Relaxed structures from a DFT study of these cases:
- a 2-atom Ir cluster on Si(111), with one CH3 on each top Si atom
- a single Ir adatom on Si(111), with one CH3 on each top Si atom
- a 3-atom Ir cluster on Si(111), with one CH3 on each top Si atom
- a 4-atom Ir cluster on Si(111), with one CH3 on each top Si atom
- a 5-atom Ir cluster on Si(111), with one CH3 on each top Si atom
- a 6-atom Ir cluster on Si(111), with one CH3 on each top Si atom

They can include metastable forms and reference structures, such as a clean host or a free molecule. Learned potentials proposed many of the starting structures, and made any amorphous part.

A slab (C9H36Ir5Si54, net moment 5 μB), relaxed in r2SCAN+rVV10 with the first 27 atoms held:
104
Lattice="11.531 0 0 -5.7655 9.9861 0 0 0 29.4" pbc="T T F"
H 1.919 1.111 2
H 5.762 1.111 2
H 9.606 1.111 2
H -0.003 4.44 2
H 3.841 4.44 2
H 7.684 4.44 2
H -1.925 7.769 2
H 1.919 7.769 2
H 5.762 7.769 2
Si 1.919 1.111 3.496
Si 5.762 1.111 3.496
Si 9.606 1.111 3.496
Si -0.003 4.44 3.496
Si 3.841 4.44 3.496
Si 7.684 4.44 3.496
Si -1.925 7.769 3.496
Si 1.919 7.769 3.496
Si 5.762 7.769 3.496
Si 3.841 0.002 4.28
Si 7.684 0.002 4.28
Si 11.528 0.002 4.28
Si 1.919 3.33 4.28
Si 5.762 3.33 4.28
Si 9.606 3.33 4.28
Si -0.003 6.659 4.28
Si 3.841 6.659 4.28
Si 7.684 6.659 4.28
Si 3.836 0.017 6.639
Si 7.681 0 6.633
Si 11.522 0.002 6.634
Si 1.918 3.332 6.639
Si 5.759 3.329 6.638
Si 9.603 3.328 6.631
Si -3.84 6.656 6.623
Si -0.013 6.659 6.624
Si 3.841 6.663 6.632
Si -0.008 2.223 7.427
Si 7.681 2.219 7.426
Si -1.928 5.545 7.427
Si 1.909 5.56 7.408
Si 5.769 5.555 7.41
Si -3.851 8.874 7.405
Si -0.014 8.876 7.409
Si 3.834 8.88 7.434
Si 3.836 2.236 7.466
Si -3.848 8.854 9.749
Si -0.016 2.225 9.78
Si 3.832 2.24 9.846
Si 7.684 2.22 9.779
Si -1.928 5.538 9.781
Si 1.89 5.572 9.753
Si 5.786 5.569 9.756
Si -0.02 8.863 9.754
Si 3.832 8.88 9.79
Si 1.895 1.079 10.537
Si 5.76 1.089 10.548
Si 3.835 4.51 10.526
Si 9.599 1.113 10.592
Si -0.002 4.442 10.589
Si 7.68 4.433 10.587
Si -1.936 7.757 10.577
Si 1.898 7.782 10.588
Si 5.758 7.779 10.583
C 1.818 0.949 12.444
C 5.815 0.954 12.449
C 3.853 4.948 12.393
H 3.959 6.027 12.434
C 9.617 1.121 12.498
C 7.72 4.393 12.484
C 0.033 4.48 12.486
C -1.978 7.726 12.479
C 1.817 7.834 12.493
C 5.774 7.776 12.491
H 2.135 2.022 12.738
H 2.485 0.159 12.793
H 6.52 0.193 12.773
H 4.803 0.684 12.821
H 0.797 0.753 12.766
H 6.125 1.958 12.839
H 8.483 3.69 12.823
H 4.758 4.444 12.829
H 2.872 4.625 12.828
H 0.351 5.46 12.846
H -2.993 7.542 12.836
H 0.781 7.875 12.832
H 10.158 0.258 12.888
H 8.607 1.095 12.912
H 10.107 2.018 12.881
H 0.727 3.746 12.908
H 6.776 4.069 12.929
H -0.954 4.281 12.908
H 7.964 5.371 12.902
H -1.344 6.928 12.868
H 6.207 6.855 12.886
H 4.766 7.863 12.901
H 6.355 8.61 12.882
H -1.638 8.663 12.924
H 2.326 8.723 12.873
H 2.278 6.969 12.969
Ir 2.555 2.011 14.52
Ir 5.02 1.966 14.549
Ir 3.823 4.249 14.602
Ir 4.974 3.204 16.542
Ir 2.597 3.256 16.521

A slab (C9H36Ir5Si54, net moment 5 μB), relaxed in r2SCAN+rVV10 with the first 27 atoms held:
104
Lattice="11.531 0 0 -5.7655 9.9861 0 0 0 29.4" pbc="T T F"
H 1.919 1.111 2
H 5.762 1.111 2
H 9.606 1.111 2
H -0.003 4.44 2
H 3.841 4.44 2
H 7.684 4.44 2
H -1.925 7.769 2
H 1.919 7.769 2
H 5.762 7.769 2
Si 1.919 1.111 3.496
Si 5.762 1.111 3.496
Si 9.606 1.111 3.496
Si -0.003 4.44 3.496
Si 3.841 4.44 3.496
Si 7.684 4.44 3.496
Si -1.925 7.769 3.496
Si 1.919 7.769 3.496
Si 5.762 7.769 3.496
Si 3.841 0.002 4.28
Si 7.684 0.002 4.28
Si 11.528 0.002 4.28
Si 1.919 3.33 4.28
Si 5.762 3.33 4.28
Si 9.606 3.33 4.28
Si -0.003 6.659 4.28
Si 3.841 6.659 4.28
Si 7.684 6.659 4.28
Si -0.005 0.006 6.635
Si 3.837 0.006 6.633
Si 7.68 0.007 6.634
Si 1.913 3.326 6.637
Si 5.764 3.325 6.637
Si 9.605 3.332 6.639
Si -3.85 6.667 6.63
Si -0.003 6.667 6.631
Si 3.836 6.65 6.617
Si -0.012 2.223 7.449
Si 3.836 2.224 7.431
Si 7.687 2.223 7.448
Si -1.928 5.559 7.414
Si 1.915 5.551 7.414
Si 5.755 5.552 7.406
Si -3.851 8.886 7.429
Si -0.009 8.887 7.428
Si 3.834 8.866 7.393
Si 3.833 8.847 9.731
Si -0.01 2.222 9.816
Si 3.834 2.227 9.784
Si 7.677 2.228 9.815
Si -1.925 5.582 9.762
Si 1.926 5.563 9.762
Si 5.74 5.565 9.75
Si -3.851 8.892 9.782
Si -0.009 8.898 9.781
Si 9.595 1.06 10.548
Si -0.007 4.469 10.542
Si 7.672 4.484 10.528
Si 1.918 1.119 10.604
Si 5.749 1.125 10.605
Si 3.834 4.445 10.579
Si -1.93 7.792 10.588
Si 1.902 7.779 10.573
Si 5.76 7.775 10.57
C 9.62 0.672 12.438
C 7.597 4.631 12.438
C 1.955 1.109 12.504
C 5.759 1.132 12.506
C 3.846 4.444 12.482
C 0.074 4.585 12.451
C -1.934 7.797 12.493
C 1.858 7.755 12.476
C 5.761 7.758 12.473
H 4.069 9.601 12.551
H 8.154 3.666 12.737
H 8.608 0.918 12.842
H 0.652 3.725 12.822
H -0.989 4.571 12.82
H 6.561 4.603 12.771
H 0.546 5.514 12.761
H 8.081 5.553 12.755
H 0.843 7.561 12.826
H 2.626 0.33 12.871
H 6.342 0.299 12.904
H 0.973 0.927 12.945
H 4.748 1.05 12.91
H 10.444 1.309 12.865
H 6.205 2.047 12.906
H 2.311 2.063 12.897
H 4.489 3.652 12.868
H 2.845 4.282 12.887
H 4.211 5.393 12.876
H -1.393 6.945 12.908
H 2.507 6.977 12.883
H 6.441 6.996 12.854
H 4.77 7.541 12.875
H -2.951 7.766 12.888
H -1.462 8.704 12.876
H 2.165 8.705 12.911
H 6.081 8.719 12.881
Ir 8.315 3.637 14.572
Ir -0.76 3.666 14.597
Ir 9.559 1.397 14.654
Ir -0.804 2.433 16.594
Ir 8.351 2.407 16.579

A slab (C9H36Ir5Si54, net moment 5 μB), relaxed in r2SCAN+rVV10 with the first 27 atoms held:
104
Lattice="11.531 0 0 -5.7655 9.9861 0 0 0 29.4" pbc="T T F"
H 1.919 1.111 2
H 5.762 1.111 2
H 9.606 1.111 2
H -0.003 4.44 2
H 3.841 4.44 2
H 7.684 4.44 2
H -1.925 7.769 2
H 1.919 7.769 2
H 5.762 7.769 2
Si 1.919 1.111 3.496
Si 5.762 1.111 3.496
Si 9.606 1.111 3.496
Si -0.003 4.44 3.496
Si 3.841 4.44 3.496
Si 7.684 4.44 3.496
Si -1.925 7.769 3.496
Si 1.919 7.769 3.496
Si 5.762 7.769 3.496
Si 3.841 0.002 4.28
Si 7.684 0.002 4.28
Si 11.528 0.002 4.28
Si 1.919 3.33 4.28
Si 5.762 3.33 4.28
Si 9.606 3.33 4.28
Si -0.003 6.659 4.28
Si 3.841 6.659 4.28
Si 7.684 6.659 4.28
Si 3.841 0.005 6.63
Si 7.678 0.006 6.628
Si 1.92 3.325 6.627
Si 5.758 3.335 6.629
Si 9.604 3.33 6.634
Si -3.832 6.654 6.634
Si -0.001 6.657 6.633
Si 3.843 6.669 6.618
Si 5.754 9.979 6.618
Si -0.005 2.207 7.395
Si 3.841 2.223 7.424
Si 7.678 2.225 7.416
Si 1.931 5.55 7.394
Si 5.762 5.561 7.395
Si -3.852 8.88 7.394
Si -0.005 8.878 7.416
Si 3.831 8.882 7.412
Si -1.911 5.542 7.451
Si -0.005 2.19 9.736
Si 1.945 5.563 9.735
Si 5.746 5.571 9.736
Si -3.872 8.888 9.736
Si 3.839 2.226 9.779
Si 7.675 2.218 9.767
Si -1.914 5.545 9.826
Si -0.002 8.884 9.768
Si 3.825 8.886 9.761
Si 0.051 4.407 10.498
Si 7.654 4.451 10.52
Si -1.95 7.797 10.52
Si 1.919 1.106 10.563
Si 5.756 1.111 10.574
Si 9.594 1.117 10.562
Si 3.854 4.45 10.567
Si 1.912 7.764 10.565
Si 5.746 7.784 10.555
H 1.386 3.547 12.336
C 0.471 4.133 12.348
C 7.531 4.55 12.42
C -2.039 7.894 12.431
C 1.917 1.079 12.472
C 5.76 1.07 12.48
C 9.52 1.109 12.457
C 3.976 4.493 12.472
C 1.922 7.694 12.462
C 5.705 7.874 12.456
H 7.577 5.603 12.707
H -1.281 7.049 12.693
H 6.265 0.176 12.85
H 8.544 0.746 12.784
H -0.367 3.53 12.795
H 4.494 3.604 12.836
H 8.449 3.956 12.777
H 6.609 4.11 12.79
H 0.654 5.143 12.814
H 4.548 5.364 12.795
H 2.608 6.923 12.816
H -3.064 7.724 12.762
H 4.686 7.751 12.825
H 6.06 8.849 12.791
H -1.681 8.861 12.778
H 2.34 0.148 12.85
H 10.277 0.459 12.896
H 4.742 1.058 12.874
H 0.907 1.173 12.875
H 2.508 1.897 12.888
H 6.272 1.935 12.905
H 9.642 2.105 12.894
H 6.322 7.117 12.943
H 0.935 7.454 12.874
H 2.24 8.642 12.898
H 3.011 4.536 12.976
Ir -0.104 4.482 14.54
Ir 8.845 4.572 14.503
Ir -1.434 6.691 14.464
Ir -1.568 3.994 16.488
Ir -0.352 6.035 16.457

A slab (C9H36Ir5Si54, net moment 5 μB), relaxed in r2SCAN+rVV10 with the first 27 atoms held:
104
Lattice="11.531 0 0 -5.7655 9.9861 0 0 0 29.4" pbc="T T F"
H 1.919 1.111 2
H 5.762 1.111 2
H 9.606 1.111 2
H -0.003 4.44 2
H 3.841 4.44 2
H 7.684 4.44 2
H -1.925 7.769 2
H 1.919 7.769 2
H 5.762 7.769 2
Si 1.919 1.111 3.496
Si 5.762 1.111 3.496
Si 9.606 1.111 3.496
Si -0.003 4.44 3.496
Si 3.841 4.44 3.496
Si 7.684 4.44 3.496
Si -1.925 7.769 3.496
Si 1.919 7.769 3.496
Si 5.762 7.769 3.496
Si 3.841 0.002 4.28
Si 7.684 0.002 4.28
Si 11.528 0.002 4.28
Si 1.919 3.33 4.28
Si 5.762 3.33 4.28
Si 9.606 3.33 4.28
Si -0.003 6.659 4.28
Si 3.841 6.659 4.28
Si 7.684 6.659 4.28
Si 3.837 0.018 6.636
Si 11.524 0.001 6.632
Si 1.918 3.333 6.636
Si 5.762 3.329 6.636
Si 9.604 3.323 6.631
Si -3.836 6.657 6.62
Si -0.013 6.658 6.62
Si 3.843 6.663 6.63
Si 1.917 9.983 6.631
Si -0.003 2.22 7.419
Si 7.682 2.214 7.42
Si -1.925 5.54 7.414
Si 1.911 5.561 7.395
Si 5.774 5.556 7.396
Si -3.846 8.874 7.396
Si -0.013 8.875 7.398
Si 3.837 8.878 7.426
Si 3.839 2.238 7.453
Si 1.891 5.569 9.738
Si 5.789 5.567 9.739
Si -3.844 8.853 9.74
Si -0.016 8.859 9.742
Si -0.012 2.22 9.773
Si 3.837 2.235 9.83
Si 7.688 2.217 9.774
Si -1.926 5.535 9.765
Si 3.835 8.876 9.783
Si 1.904 1.077 10.523
Si 5.765 1.085 10.53
Si 3.84 4.507 10.5
Si 9.605 1.108 10.578
Si 0.001 4.439 10.568
Si 7.684 4.431 10.567
Si -1.931 7.749 10.559
Si 1.901 7.777 10.571
Si 5.765 7.775 10.566
C 3.869 5.013 12.348
H 3.909 6.098 12.332
C 5.738 0.927 12.431
C 1.872 0.951 12.437
C 9.634 1.126 12.484
C 7.736 4.378 12.463
C 0.053 4.48 12.465
C -1.978 7.681 12.461
C 5.794 7.786 12.476
C 1.803 7.858 12.476
H 4.769 0.509 12.721
H 2.247 2.029 12.683
H 2.52 0.138 12.763
H 6.535 0.284 12.796
H 0.853 0.795 12.789
H 5.872 1.999 12.814
H 8.512 3.684 12.789
H 4.815 4.6 12.796
H 2.902 4.657 12.817
H 0.379 5.458 12.824
H -1.379 6.848 12.83
H -3.002 7.529 12.808
H 0.762 7.902 12.799
H 2.302 8.758 12.841
H 10.16 0.254 12.877
H 8.626 1.125 12.903
H 10.145 2.015 12.86
H 0.752 3.743 12.877
H 6.8 4.027 12.908
H -0.929 4.282 12.897
H 7.964 5.355 12.892
H 6.22 6.864 12.876
H 4.791 7.887 12.895
H -1.603 8.589 12.935
H 6.389 8.618 12.854
H 2.261 7.006 12.979
Ir 2.597 2.089 14.451
Ir 5.057 2.069 14.531
Ir 3.842 4.349 14.532
Ir 2.593 3.367 16.438
Ir 4.968 3.338 16.503

A slab (C9H36Ir5Si54, net moment 1 μB), relaxed in r2SCAN+rVV10 with the first 27 atoms held:
104
Lattice="11.531 0 0 -5.7655 9.9861 0 0 0 29.4" pbc="T T F"
H 1.919 1.111 2
H 5.762 1.111 2
H 9.606 1.111 2
H -0.003 4.44 2
H 3.841 4.44 2
H 7.684 4.44 2
H -1.925 7.769 2
H 1.919 7.769 2
H 5.762 7.769 2
Si 1.919 1.111 3.496
Si 5.762 1.111 3.496
Si 9.606 1.111 3.496
Si -0.003 4.44 3.496
Si 3.841 4.44 3.496
Si 7.684 4.44 3.496
Si -1.925 7.769 3.496
Si 1.919 7.769 3.496
Si 5.762 7.769 3.496
Si 3.841 0.002 4.28
Si 7.684 0.002 4.28
Si 11.528 0.002 4.28
Si 1.919 3.33 4.28
Si 5.762 3.33 4.28
Si 9.606 3.33 4.28
Si -0.003 6.659 4.28
Si 3.841 6.659 4.28
Si 7.684 6.659 4.28
Si 3.838 -0.001 6.625
Si 7.682 0.003 6.629
Si -1.925 3.344 6.634
Si 1.923 3.33 6.626
Si 5.765 3.33 6.625
Si -3.836 6.657 6.635
Si -0.008 6.652 6.637
Si 3.842 6.665 6.626
Si 5.753 9.985 6.617
Si -0.004 2.217 7.382
Si 3.846 2.217 7.405
Si 7.688 2.224 7.41
Si 1.924 5.552 7.408
Si 5.765 5.553 7.398
Si -3.858 8.882 7.395
Si -0.004 8.874 7.407
Si 3.835 8.88 7.422
Si -1.921 5.551 7.477
Si -0.001 2.199 9.713
Si 3.839 2.218 9.749
Si 5.756 5.56 9.741
Si -3.852 8.884 9.733
Si 7.687 2.214 9.759
Si 1.933 5.545 9.758
Si -0.018 8.883 9.755
Si 3.842 8.887 9.78
Si -1.902 5.559 9.874
Si 1.913 1.117 10.533
Si 5.764 1.112 10.549
Si 3.853 4.433 10.538
Si 7.662 4.436 10.534
Si 1.909 7.767 10.532
Si 5.769 7.771 10.548
Si 9.618 1.127 10.557
Si 0.057 4.385 10.569
Si -1.945 7.816 10.585
C 5.823 1.069 12.45
C 1.863 1.258 12.421
C 3.84 4.383 12.431
C 5.763 7.746 12.45
C 9.676 1.183 12.454
C 7.505 4.422 12.453
C 1.881 7.785 12.477
C -2.099 8.109 12.451
H -2.738 8.973 12.635
H 1.475 2.244 12.692
H 0.831 8.056 12.744
H 6.63 0.415 12.785
H 10.054 2.155 12.799
H 4.424 3.537 12.799
H 2.818 4.259 12.803
H 6.478 4.379 12.815
H 7.904 5.452 12.774
H 2.237 6.758 12.82
H 6.559 7.115 12.849
H 4.812 7.372 12.833
H 10.349 0.422 12.852
H 1.202 0.518 12.874
H 4.894 0.685 12.872
H 8.692 1.034 12.903
H 2.85 1.15 12.87
H 6.009 2.058 12.87
H 8.066 3.557 12.869
Ir -0.312 4.62 12.86
H 4.241 5.294 12.878
H -1.142 8.282 12.942
H 2.559 8.521 12.913
H 5.914 8.746 12.856
H -2.525 7.241 12.967
Ir -2.337 4.951 14.034
Ir 0.759 6.464 14.059
H 3.182 2.863 14.788
Ir 0.837 4.179 14.933
C 2.342 2.935 15.478
H 1.889 1.941 15.611
Ir -0.889 5.717 15.715
H 2.708 3.303 16.446

A slab (C9H36Ir5Si54, net moment 1 μB), relaxed in r2SCAN+rVV10 with the first 27 atoms held:
104
Lattice="11.531 0 0 -5.7655 9.9861 0 0 0 29.4" pbc="T T F"
H 1.919 1.111 2
H 5.762 1.111 2
H 9.606 1.111 2
H -0.003 4.44 2
H 3.841 4.44 2
H 7.684 4.44 2
H -1.925 7.769 2
H 1.919 7.769 2
H 5.762 7.769 2
Si 1.919 1.111 3.496
Si 5.762 1.111 3.496
Si 9.606 1.111 3.496
Si -0.003 4.44 3.496
Si 3.841 4.44 3.496
Si 7.684 4.44 3.496
Si -1.925 7.769 3.496
Si 1.919 7.769 3.496
Si 5.762 7.769 3.496
Si 3.841 0.002 4.28
Si 7.684 0.002 4.28
Si 11.528 0.002 4.28
Si 1.919 3.33 4.28
Si 5.762 3.33 4.28
Si 9.606 3.33 4.28
Si -0.003 6.659 4.28
Si 3.841 6.659 4.28
Si 7.684 6.659 4.28
Si 3.838 0.003 6.633
Si 7.681 0.004 6.633
Si 1.918 3.33 6.631
Si 5.76 3.334 6.63
Si 9.601 3.331 6.631
Si -0.004 6.663 6.633
Si 3.844 6.662 6.631
Si 7.68 6.663 6.631
Si 5.758 9.982 6.63
Si -0.009 2.218 7.41
Si 3.839 2.224 7.422
Si 7.676 2.225 7.423
Si -1.93 5.554 7.418
Si 1.919 5.553 7.415
Si 5.761 5.552 7.428
Si -3.851 8.882 7.426
Si -0.007 8.882 7.428
Si 3.833 8.88 7.429
Si -0.01 2.192 9.758
Si 3.842 2.228 9.772
Si 7.675 2.228 9.772
Si -1.951 5.569 9.77
Si 1.933 5.564 9.768
Si 5.761 5.557 9.781
Si -3.85 8.884 9.778
Si -0.007 8.887 9.781
Si 3.833 8.88 9.782
Si -0.014 4.433 10.466
Si 1.923 1.12 10.571
Si 5.756 1.119 10.581
Si 9.587 1.116 10.572
Si 3.84 4.442 10.58
Si 7.676 4.442 10.585
Si -1.93 7.784 10.585
Si 1.906 7.776 10.587
Si 5.757 7.777 10.579
C 0.035 4.434 12.422
C 1.92 1.13 12.468
C 5.751 1.12 12.484
C 9.568 1.122 12.468
C 3.863 4.443 12.484
C 7.698 4.449 12.488
C 1.894 7.749 12.493
C -1.955 7.795 12.487
C 5.738 7.774 12.485
H 0.719 3.609 12.666
H -1.002 4.251 12.745
H 0.422 5.425 12.678
H 2.524 0.312 12.867
H 6.338 0.288 12.878
H 10.199 0.327 12.881
H 0.912 1.003 12.876
H 4.735 1.028 12.873
H 8.558 0.975 12.855
H 6.178 2.045 12.876
H 2.323 2.058 12.881
H 9.945 2.057 12.888
H 4.492 3.634 12.86
H 8.286 3.618 12.885
H 2.871 4.309 12.919
H 6.689 4.357 12.892
H 4.264 5.384 12.867
H 8.132 5.371 12.881
H 2.475 6.909 12.88
H -1.39 6.968 12.924
H 6.362 6.973 12.888
H 4.721 7.636 12.859
H -2.977 7.717 12.863
H 0.878 7.66 12.885
H -1.529 8.722 12.876
H 2.324 8.666 12.9
H 6.113 8.726 12.878
Ir 0.057 4.319 14.804
Ir 5.683 9.905 15.29
Ir -1.456 5.605 15.738
Ir 0.241 2.006 15.857
Ir 1.9 3.627 16.05

A slab (C9H36Ir5Si54, net moment 5 μB), relaxed in PBEsol with the first 27 atoms held:
104
Lattice="11.531 0 0 -5.7655 9.9861 0 0 0 29.4" pbc="T T F"
H 1.919 1.111 2
H 5.762 1.111 2
H 9.606 1.111 2
H -0.003 4.44 2
H 3.841 4.44 2
H 7.684 4.44 2
H -1.925 7.769 2
H 1.919 7.769 2
H 5.762 7.769 2
Si 1.919 1.111 3.496
Si 5.762 1.111 3.496
Si 9.606 1.111 3.496
Si -0.003 4.44 3.496
Si 3.841 4.44 3.496
Si 7.684 4.44 3.496
Si -1.925 7.769 3.496
Si 1.919 7.769 3.496
Si 5.762 7.769 3.496
Si 3.841 0.002 4.28
Si 7.684 0.002 4.28
Si 11.528 0.002 4.28
Si 1.919 3.33 4.28
Si 5.762 3.33 4.28
Si 9.606 3.33 4.28
Si -0.003 6.659 4.28
Si 3.841 6.659 4.28
Si 7.684 6.659 4.28
Si 3.842 0.006 6.626
Si 7.677 0.008 6.624
Si 1.919 3.326 6.624
Si 5.758 3.336 6.625
Si 9.604 3.333 6.631
Si -3.828 6.652 6.631
Si -0.002 6.657 6.631
Si 3.841 6.67 6.615
Si 5.753 9.98 6.614
Si -0.006 2.208 7.388
Si 3.84 2.224 7.416
Si 7.677 2.228 7.409
Si 1.93 5.549 7.389
Si 5.762 5.563 7.386
Si -3.851 8.879 7.384
Si -0.005 8.878 7.409
Si 3.829 8.884 7.405
Si -1.909 5.542 7.456
Si -0.007 2.192 9.727
Si 1.941 5.564 9.729
Si 5.739 5.574 9.725
Si -3.877 8.892 9.722
Si 3.837 2.229 9.767
Si 7.675 2.221 9.758
Si -1.913 5.548 9.832
Si 0 8.888 9.757
Si 3.822 8.89 9.75
Si 1.918 1.108 10.549
Si 0.052 4.404 10.505
Si 7.645 4.454 10.508
Si -1.952 7.808 10.507
Si 5.743 7.787 10.542
Si 5.755 1.115 10.56
Si 9.593 1.119 10.553
Si 3.85 4.451 10.557
Si 1.912 7.766 10.555
H 1.433 3.515 12.299
C 0.501 4.099 12.344
C 9.519 1.107 12.447
C 7.508 4.553 12.415
C -2.044 7.904 12.429
C 5.703 7.882 12.443
C 1.925 1.06 12.457
C 5.755 1.072 12.465
C 3.981 4.496 12.46
C 1.929 7.697 12.45
H -1.224 7.026 12.59
H 8.495 3.958 12.698
H 7.507 5.623 12.684
H -3.089 7.729 12.728
H 2.368 0.12 12.819
H 6.3 0.189 12.836
H 8.55 0.695 12.772
H -0.335 3.457 12.797
H 4.527 3.61 12.822
H 6.593 4.066 12.775
H 0.696 5.13 12.824
H 4.54 5.388 12.78
H 2.66 6.951 12.801
H 4.681 7.715 12.816
H -1.686 8.887 12.767
H 6.019 8.884 12.772
H 10.311 0.482 12.886
H 4.728 1.022 12.857
H 0.906 1.134 12.868
H 2.511 1.889 12.884
H 6.238 1.963 12.895
H 9.598 2.117 12.894
H 6.361 7.151 12.938
H 0.947 7.404 12.874
H 2.208 8.668 12.889
H 3.009 4.516 12.974
Ir 8.848 4.574 14.349
Ir -1.422 6.686 14.293
Ir -0.125 4.486 14.448
Ir -0.394 6.076 16.341
Ir -1.621 4.043 16.389

A slab (C9H36Ir5Si54, net moment 5 μB), relaxed in rev-vdW-DF2 with the first 27 atoms held:
104
Lattice="11.531 0 0 -5.7655 9.9861 0 0 0 29.4" pbc="T T F"
H 1.919 1.111 2
H 5.762 1.111 2
H 9.606 1.111 2
H -0.003 4.44 2
H 3.841 4.44 2
H 7.684 4.44 2
H -1.925 7.769 2
H 1.919 7.769 2
H 5.762 7.769 2
Si 1.919 1.111 3.496
Si 5.762 1.111 3.496
Si 9.606 1.111 3.496
Si -0.003 4.44 3.496
Si 3.841 4.44 3.496
Si 7.684 4.44 3.496
Si -1.925 7.769 3.496
Si 1.919 7.769 3.496
Si 5.762 7.769 3.496
Si 3.841 0.002 4.28
Si 7.684 0.002 4.28
Si 11.528 0.002 4.28
Si 1.919 3.33 4.28
Si 5.762 3.33 4.28
Si 9.606 3.33 4.28
Si -0.003 6.659 4.28
Si 3.841 6.659 4.28
Si 7.684 6.659 4.28
Si 3.841 0.005 6.638
Si 7.678 0.006 6.636
Si 1.92 3.324 6.636
Si 5.758 3.335 6.637
Si 9.604 3.33 6.642
Si -3.83 6.653 6.642
Si -0.001 6.656 6.642
Si 3.843 6.668 6.626
Si 5.754 9.978 6.626
Si -0.005 2.206 7.412
Si 3.841 2.223 7.441
Si 7.677 2.225 7.432
Si 1.931 5.548 7.412
Si 5.763 5.561 7.411
Si -3.851 8.879 7.411
Si -0.005 8.877 7.432
Si 3.83 8.882 7.428
Si -1.91 5.541 7.47
Si -0.005 2.189 9.761
Si 3.839 2.225 9.803
Si 7.675 2.217 9.791
Si 1.944 5.56 9.76
Si 5.746 5.571 9.76
Si -3.873 8.887 9.76
Si -0.001 8.883 9.791
Si 3.823 8.886 9.784
Si -1.913 5.544 9.853
Si 0.051 4.404 10.535
Si 7.654 4.449 10.549
Si -1.949 7.796 10.549
Si 1.919 1.105 10.592
Si 5.756 1.11 10.604
Si 9.593 1.116 10.591
Si 3.854 4.449 10.597
Si 1.912 7.762 10.594
Si 5.744 7.785 10.584
H 1.398 3.54 12.379
C 0.472 4.123 12.392
C 1.922 1.071 12.512
C 5.759 1.065 12.52
C 9.517 1.113 12.495
C 3.982 4.495 12.512
C 7.523 4.546 12.461
C 1.918 7.691 12.5
C -2.043 7.891 12.473
C 5.699 7.88 12.495
H 7.522 5.608 12.748
H -1.283 7.037 12.73
H 8.548 0.713 12.826
H -0.361 3.505 12.844
H 8.473 3.982 12.811
H 6.612 4.063 12.827
H 4.555 5.375 12.835
H -3.076 7.716 12.797
H -1.685 8.865 12.825
H 6.027 8.874 12.829
H 2.35 0.133 12.887
H 6.281 0.172 12.891
H 10.305 0.491 12.941
H 4.733 1.04 12.916
H 0.905 1.163 12.92
H 2.517 1.895 12.932
H 6.263 1.943 12.949
H 9.604 2.124 12.928
H 4.508 3.602 12.879
H 0.652 5.139 12.865
H 2.627 6.931 12.859
H 0.928 7.425 12.911
H 4.677 7.727 12.866
H 2.212 8.654 12.941
H 3.01 4.534 13.02
H 6.344 7.139 12.988
Ir -1.431 6.693 14.523
Ir -0.117 4.48 14.607
Ir 8.839 4.558 14.563
Ir -0.364 6.05 16.546
Ir -1.588 3.992 16.581

A slab (C9H36Ir6Si54, net moment 4 μB), relaxed in r2SCAN+rVV10 with the first 27 atoms held:
105
Lattice="11.531 0 0 -5.7655 9.9861 0 0 0 29.4" pbc="T T F"
H 1.919 1.111 2
H 5.762 1.111 2
H 9.606 1.111 2
H -0.003 4.44 2
H 3.841 4.44 2
H 7.684 4.44 2
H -1.925 7.769 2
H 1.919 7.769 2
H 5.762 7.769 2
Si 1.919 1.111 3.496
Si 5.762 1.111 3.496
Si 9.606 1.111 3.496
Si -0.003 4.44 3.496
Si 3.841 4.44 3.496
Si 7.684 4.44 3.496
Si -1.925 7.769 3.496
Si 1.919 7.769 3.496
Si 5.762 7.769 3.496
Si 3.841 0.002 4.28
Si 7.684 0.002 4.28
Si 11.528 0.002 4.28
Si 1.919 3.33 4.28
Si 5.762 3.33 4.28
Si 9.606 3.33 4.28
Si -0.003 6.659 4.28
Si 3.841 6.659 4.28
Si 7.684 6.659 4.28
Si -0.002 0.004 6.634
Si 3.84 0.002 6.634
Si 7.681 0.004 6.627
Si 1.917 3.333 6.634
Si 5.759 3.331 6.631
Si 9.602 3.333 6.629
Si -0.005 6.66 6.633
Si 3.835 6.659 6.634
Si 7.682 6.659 6.634
Si -0.011 2.227 7.42
Si 3.837 2.223 7.425
Si 7.68 2.223 7.419
Si -1.929 5.551 7.424
Si 1.913 5.552 7.432
Si 5.756 5.551 7.425
Si -3.849 8.878 7.429
Si -0.003 8.882 7.421
Si 3.835 8.883 7.417
Si -0.015 2.236 9.77
Si 3.838 2.226 9.777
Si 7.674 2.225 9.769
Si 5.751 5.544 9.78
Si -1.927 5.559 9.775
Si 1.91 5.555 9.787
Si -3.836 8.886 9.785
Si -0.004 8.886 9.77
Si 3.809 8.899 9.77
Si 5.74 7.786 10.514
Si 1.903 1.127 10.554
Si 5.756 1.114 10.579
Si 9.596 1.129 10.577
Si -0.015 4.449 10.588
Si 3.827 4.441 10.587
Si 7.681 4.443 10.565
Si -1.913 7.773 10.581
Si 1.905 7.773 10.588
C 5.693 7.801 12.448
C 1.893 1.117 12.454
C 5.773 1.104 12.484
C 9.58 1.141 12.482
C -0.023 4.441 12.494
C 3.824 4.406 12.494
C 7.665 4.404 12.47
C -1.825 7.745 12.468
C 1.934 7.78 12.494
H 6.526 7.062 12.653
H 2.527 0.307 12.833
H 6.645 4.3 12.85
H -1.151 6.959 12.811
H 4.719 7.482 12.818
H 5.953 8.796 12.812
H 6.383 0.282 12.866
H 10.18 0.327 12.894
H 0.889 0.969 12.857
H 4.76 0.966 12.887
H 8.565 1.03 12.866
H 6.17 2.039 12.883
H 2.276 2.057 12.858
H 9.986 2.078 12.868
H 0.516 3.575 12.885
H 4.397 3.556 12.869
H 8.252 3.567 12.851
H 2.808 4.318 12.882
H -1.042 4.409 12.886
H 0.453 5.339 12.892
H 4.261 5.312 12.919
H 8.09 5.325 12.888
H 2.508 6.934 12.877
H -2.799 7.545 12.932
H 0.928 7.714 12.912
H -1.471 8.691 12.884
H 2.391 8.695 12.875
Ir 6.787 7.065 14.549
Ir 3.685 0.424 15.235
Ir -3.81 8.927 15.637
Ir 8.181 5.691 15.783
Ir -0.62 8.993 16.376
Ir -2.382 7.553 16.789
